Relaxed structures: R-3 TiNb3O6(10-11) on P21/c Ba2TiO4(10-1)

2 cells of TiNb3O6(10-11) on 1 of Ba2TiO4(10-1), with [1-210] along [010]; the film is strained by −1.2% and −3.2% in the plane and +1.6% along its normal. The learned potential PET-MAD placed the film on the substrate, for up to three pairs of terminations. DFT then relaxed up to 6 Å on each side of the interface, with the rest of the substrate held and the rest of the film rigid, and the same atoms of each slab alone.

The interface (24 Ba, 48 Nb, 144 O and 28 Ti atoms), relaxed in r2SCAN+rVV10:
244
Lattice="7.6536 0 0 0 10.497 0 0 0 56" pbc="T T F"
O 0.936 0.413 6.638
O 4.827 2.398 6.755
Ba 2.191 2.599 7.117
O 3.703 9.778 7.359
Ba 6.048 0.283 7.582
Ti 5.717 3.523 7.84
O 7.555 3.457 7.796
O 5.271 5.269 7.764
Ti 1.97 10.087 7.852
Ba 3.798 7.308 8.05
Ba 0.019 6.218 8.286
O 1.312 8.497 8.425
O 1.928 0.828 9.219
O 5.297 2.916 9.508
O 2.398 5.77 9.479
O 5.892 7.609 9.545
O 6.219 10.436 10.391
Ba 0.02 2.288 10.68
O 7.563 5.057 10.705
Ba 4.984 5.149 10.852
Ti 5.535 8.811 10.859
Ti 1.672 5.25 11.048
Ba 1.205 8.904 11.048
Ba 3.81 1.307 11.062
O 3.757 8.923 11.064
O 2.439 3.667 11.495
O 2.032 6.476 12.345
O 6.312 8.313 12.444
O 1.341 0.73 12.479
O 5.622 2.567 12.577
O 5.209 5.358 13.518
O 3.91 0.063 13.775
Ba 3.83 7.769 13.837
Ba 6.448 0.152 13.881
Ti 5.966 3.741 13.921
Ti 2.139 0.236 14.043
Ba 2.622 3.825 14.084
Ba 0.004 6.705 14.128
O 0.083 3.913 14.19
O 1.383 9.116 14.447
O 1.795 1.409 15.388
O 5.168 3.247 15.486
O 2.486 6.16 15.521
O 5.859 7.997 15.619
O 6.271 0.291 16.56
O 7.57 5.494 16.818
Ba 7.65 2.702 16.879
Ba 5.032 5.582 16.924
Ti 5.514 9.171 16.964
Ti 1.687 5.666 17.086
Ba 1.205 9.255 17.126
Ba 3.823 1.638 17.17
O 3.744 9.344 17.232
O 2.444 4.049 17.489
O 2.032 6.84 18.43
O 6.312 8.677 18.528
O 1.341 1.093 18.564
O 5.622 2.931 18.662
O 5.226 5.713 19.531
O 3.886 0.562 19.771
Ba 6.43 0.525 19.905
Ti 5.912 4.108 20.016
Ba 3.861 8.028 20.006
Ti 2.147 0.583 20.133
Ba 2.624 3.975 20.051
Ba 0.007 7.051 20.254
O 0.018 4.273 20.434
O 1.491 9.399 20.396
O 1.678 1.724 21.54
O 5.137 3.502 21.542
O 2.522 6.01 21.502
O 5.949 8.853 21.543
O 6.256 0.909 22.776
Ba 7.515 3.171 22.781
O 3.623 10.143 22.843
Ti 5.36 9.824 22.921
O 0.338 6.685 23.012
Ba 1.072 9.493 23.032
Ti 2.018 6.033 23.195
Ba 3.803 2.209 23.39
O 3.216 7.114 24.003
O 2.135 4.273 24.093
O 6.208 9.066 24.441
Ba 5.923 6.455 24.654
O 5.517 3.706 25.154
O 1.633 9.065 25.393
O 4.87 0.783 25.676
O 0.997 6.067 25.721
Nb 6.422 2.124 26.03
Ti 1.966 4.342 25.98
Nb 2.587 7.454 26.028
O 0.464 3.249 26.166
Ti 5.819 9.548 26.167
O 4.314 8.452 26.312
O 3.516 5.612 26.54
O 7.326 0.361 26.61
O 3.129 2.952 26.62
O 6.925 8.179 26.882
Nb 4.861 4.026 27.118
Nb 1.026 9.301 27.241
Nb 4.18 1.425 27.536
O 6.369 5.327 27.598
Nb 0.402 6.666 27.62
O 2.532 0.087 27.745
O 1.454 4.877 28.046
O 5.233 10.174 28.104
Nb 7.425 3.56 28.17
Nb 3.582 8.8 28.259
Nb 6.745 0.925 28.614
Nb 2.932 6.16 28.608
O 0.843 2.032 28.925
O 4.683 7.257 28.939
O 4.312 4.604 29.133
O 0.455 9.884 29.256
O 3.507 1.756 29.517
O 7.35 6.949 29.584
Ti 1.962 0.732 29.665
Nb 5.16 2.849 29.734
Ti 5.795 5.961 29.67
Nb 1.333 8.092 29.788
O 6.78 4.193 30.056
O 2.953 9.448 30.127
O 6.229 1.207 30.56
O 2.402 6.456 30.56
O 1.644 0.835 31.49
O 5.471 6.084 31.49
O 4.906 3.111 31.949
O 1.079 8.36 31.949
Nb 6.525 4.451 32.299
Nb 2.698 9.7 32.299
Ti 5.872 1.343 32.388
Ti 2.045 6.592 32.388
O 4.343 0.321 32.538
O 0.516 5.569 32.538
O 7.359 2.684 32.894
O 3.532 7.933 32.894
O 7.014 0.045 33.101
O 3.188 5.294 33.101
Nb 1.107 1.129 33.441
Nb 4.934 6.378 33.441
Nb 4.248 3.757 33.826
Nb 0.422 9.006 33.826
O 2.591 2.407 33.968
O 6.418 7.655 33.968
O 5.277 1.985 34.368
O 1.45 7.234 34.368
Nb 3.624 0.63 34.507
Nb 7.451 5.879 34.507
Nb 6.769 3.256 34.894
Nb 2.942 8.505 34.894
O 0.864 4.34 35.235
O 4.691 9.588 35.235
O 0.514 1.702 35.438
O 4.341 6.95 35.438
O 3.539 4.062 35.795
O 7.366 9.31 35.795
Ti 2.003 3.047 35.945
Ti 5.83 8.296 35.945
Nb 5.182 5.187 36.034
Nb 1.355 10.435 36.034
O 2.963 1.272 36.39
O 6.79 6.521 36.39
O 6.229 3.551 36.843
O 2.402 8.8 36.843
O 1.644 3.179 37.772
O 5.471 8.428 37.772
O 1.079 0.207 38.231
O 4.906 5.455 38.231
Nb 2.698 1.547 38.581
Nb 6.525 6.795 38.581
Ti 5.872 3.687 38.67
Ti 2.045 8.936 38.67
O 4.343 2.665 38.82
O 0.516 7.913 38.82
O 7.359 5.028 39.176
O 3.532 10.277 39.176
O 7.014 2.389 39.384
O 3.188 7.638 39.384
Nb 1.107 3.473 39.723
Nb 4.934 8.721 39.723
Nb 0.422 0.853 40.108
Nb 4.248 6.101 40.108
O 2.591 4.751 40.25
O 6.418 9.999 40.25
O 5.277 4.329 40.651
O 1.45 9.578 40.651
Nb 3.624 2.974 40.789
Nb 7.451 8.223 40.789
Nb 2.942 0.352 41.176
Nb 6.769 5.6 41.176
O 4.691 1.435 41.517
O 0.864 6.684 41.517
O 0.514 4.046 41.72
O 4.341 9.294 41.72
O 7.366 1.157 42.078
O 3.539 6.406 42.078
Ti 5.83 0.143 42.227
Ti 2.003 5.391 42.227
Nb 1.355 2.282 42.316
Nb 5.182 7.531 42.316
O 2.963 3.616 42.672
O 6.79 8.865 42.672
O 2.402 0.647 43.125
O 6.229 5.895 43.125
O 5.471 0.275 44.054
O 1.644 5.523 44.054
O 1.09 2.556 44.506
O 4.916 7.805 44.506
Ti 2.054 0.784 44.947
Nb 2.71 3.877 44.875
Ti 5.88 6.033 44.947
Nb 6.537 9.125 44.875
O 4.333 5.019 45.109
O 0.507 10.268 45.109
O 3.542 2.104 45.449
O 7.369 7.353 45.449
O 6.99 4.718 45.664
O 3.163 9.966 45.664
Nb 4.901 0.526 45.992
Nb 1.074 5.774 45.992
O 6.432 1.844 46.433
Nb 0.455 3.204 46.374
O 2.605 7.092 46.433
Nb 4.282 8.452 46.374
O 1.455 1.418 46.932
O 5.282 6.666 46.932
Nb 7.457 0.031 47.076
Nb 3.63 5.28 47.076
Nb 2.923 2.672 47.54
Nb 6.75 7.921 47.54
O 4.686 3.733 47.827
O 0.86 8.982 47.827
O 4.311 1.14 48.001
O 0.484 6.388 48.001
Ti 5.96 2.376 48.181
Ti 2.133 7.624 48.181
O 7.342 3.569 48.366
O 3.515 8.817 48.366
Nb 1.415 4.603 48.611
Nb 5.241 9.852 48.611
O 6.726 0.794 48.923
O 2.899 6.043 48.923
O 2.316 3.063 49.345
O 6.143 8.312 49.345

The strained slab of R-3 TiNb3O6(10-11) alone (48 Nb, 96 O and 16 Ti atoms), relaxed in r2SCAN+rVV10:
160
Lattice="7.6536 0 0 0 10.497 0 0 0 38.4" pbc="T T F"
O 5.476 3.678 7.166
O 1.649 8.926 7.166
O 4.956 0.7 7.624
O 1.129 5.948 7.624
Nb 6.426 2.153 7.886
Nb 2.599 7.401 7.886
O 0.473 3.206 8.123
O 4.3 8.454 8.123
Ti 1.914 4.325 8.305
Ti 5.741 9.574 8.305
O 7.344 0.343 8.521
O 3.518 5.592 8.521
O 3.143 2.966 8.687
O 6.97 8.214 8.687
Nb 4.91 4.056 8.987
Nb 1.083 9.305 8.987
Nb 4.214 1.44 9.443
Nb 0.387 6.688 9.443
O 2.557 0.087 9.59
O 6.384 5.336 9.59
Nb 7.395 3.551 10.117
O 1.446 4.867 10.052
Nb 3.568 8.8 10.117
O 5.272 10.116 10.052
Nb 6.795 0.941 10.524
Nb 2.968 6.19 10.524
O 0.859 2.033 10.844
O 4.686 7.281 10.844
O 4.308 4.633 11.091
O 0.481 9.882 11.091
O 3.527 1.724 11.415
O 7.354 6.973 11.415
Ti 1.976 0.712 11.557
Nb 5.155 2.857 11.641
Ti 5.802 5.961 11.557
Nb 1.328 8.106 11.641
O 6.775 4.19 11.995
O 2.949 9.438 11.995
O 6.221 1.21 12.451
O 2.394 6.458 12.451
O 1.636 0.837 13.381
O 5.463 6.086 13.381
O 4.898 3.114 13.84
O 1.071 8.362 13.84
Nb 6.517 4.454 14.19
Nb 2.69 9.702 14.19
Ti 5.864 1.346 14.278
Ti 2.037 6.594 14.278
O 4.335 0.323 14.429
O 0.508 5.572 14.429
O 7.351 2.687 14.784
O 3.524 7.935 14.784
O 7.006 0.048 14.992
O 3.18 5.296 14.992
Nb 1.1 1.131 15.332
Nb 4.926 6.38 15.332
Nb 4.241 3.76 15.717
Nb 0.414 9.008 15.717
O 2.583 2.409 15.859
O 6.41 7.658 15.859
O 5.269 1.988 16.259
O 1.442 7.236 16.259
Nb 3.617 0.633 16.398
Nb 7.443 5.881 16.398
Nb 6.762 3.259 16.785
Nb 2.935 8.507 16.785
O 0.856 4.342 17.126
O 4.683 9.591 17.126
O 0.506 1.704 17.329
O 4.333 6.953 17.329
O 3.531 4.064 17.686
O 7.358 9.313 17.686
Ti 1.995 3.05 17.836
Ti 5.822 8.298 17.836
Nb 5.174 5.189 17.925
Nb 1.347 10.438 17.925
O 2.955 1.275 18.281
O 6.782 6.523 18.281
O 6.221 3.554 18.733
O 2.394 8.802 18.733
O 1.636 3.181 19.663
O 5.463 8.43 19.663
O 1.071 0.209 20.122
O 4.898 5.458 20.122
Nb 2.69 1.549 20.472
Nb 6.517 6.798 20.472
Ti 5.864 3.69 20.561
Ti 2.037 8.938 20.561
O 4.335 2.667 20.711
O 0.508 7.915 20.711
O 7.351 5.031 21.067
O 3.524 10.279 21.067
O 7.006 2.392 21.275
O 3.18 7.64 21.275
Nb 1.1 3.475 21.614
Nb 4.926 8.724 21.614
Nb 0.414 0.855 21.999
Nb 4.241 6.104 21.999
O 2.583 4.753 22.141
O 6.41 10.002 22.141
O 5.269 4.332 22.542
O 1.442 9.58 22.542
Nb 3.617 2.977 22.68
Nb 7.443 8.225 22.68
Nb 2.935 0.354 23.067
Nb 6.762 5.603 23.067
O 4.683 1.437 23.408
O 0.856 6.686 23.408
O 0.506 4.048 23.611
O 4.333 9.297 23.611
O 7.358 1.16 23.968
O 3.531 6.408 23.968
Ti 5.822 0.145 24.118
Ti 1.995 5.394 24.118
Nb 1.347 2.284 24.207
Nb 5.174 7.533 24.207
O 2.955 3.619 24.563
O 6.782 8.867 24.563
O 2.394 0.649 25.016
O 6.221 5.898 25.016
O 5.463 0.277 25.945
O 1.636 5.525 25.945
O 1.082 2.558 26.397
O 4.909 7.807 26.397
Ti 2.046 0.787 26.838
Nb 2.702 3.879 26.766
Ti 5.872 6.035 26.838
Nb 6.529 9.128 26.766
O 4.326 5.022 27
O 0.499 10.27 27
O 3.534 2.107 27.34
O 7.361 7.355 27.34
O 6.982 4.72 27.555
O 3.155 9.969 27.555
Nb 4.893 0.528 27.883
Nb 1.066 5.777 27.883
O 6.424 1.846 28.324
Nb 0.447 3.206 28.265
O 2.597 7.095 28.324
Nb 4.274 8.455 28.265
O 1.447 1.42 28.823
O 5.274 6.669 28.823
Nb 7.449 0.034 28.967
Nb 3.622 5.282 28.967
Nb 2.915 2.675 29.431
Nb 6.742 7.923 29.431
O 4.679 3.736 29.718
O 0.852 8.984 29.718
O 4.303 1.142 29.892
O 0.476 6.391 29.892
Ti 5.952 2.378 30.072
Ti 2.126 7.627 30.072
O 7.334 3.571 30.257
O 3.507 8.82 30.257
Nb 1.407 4.606 30.502
Nb 5.233 9.854 30.502
O 6.718 0.796 30.814
O 2.891 6.045 30.814
O 2.308 3.066 31.236
O 6.135 8.314 31.236
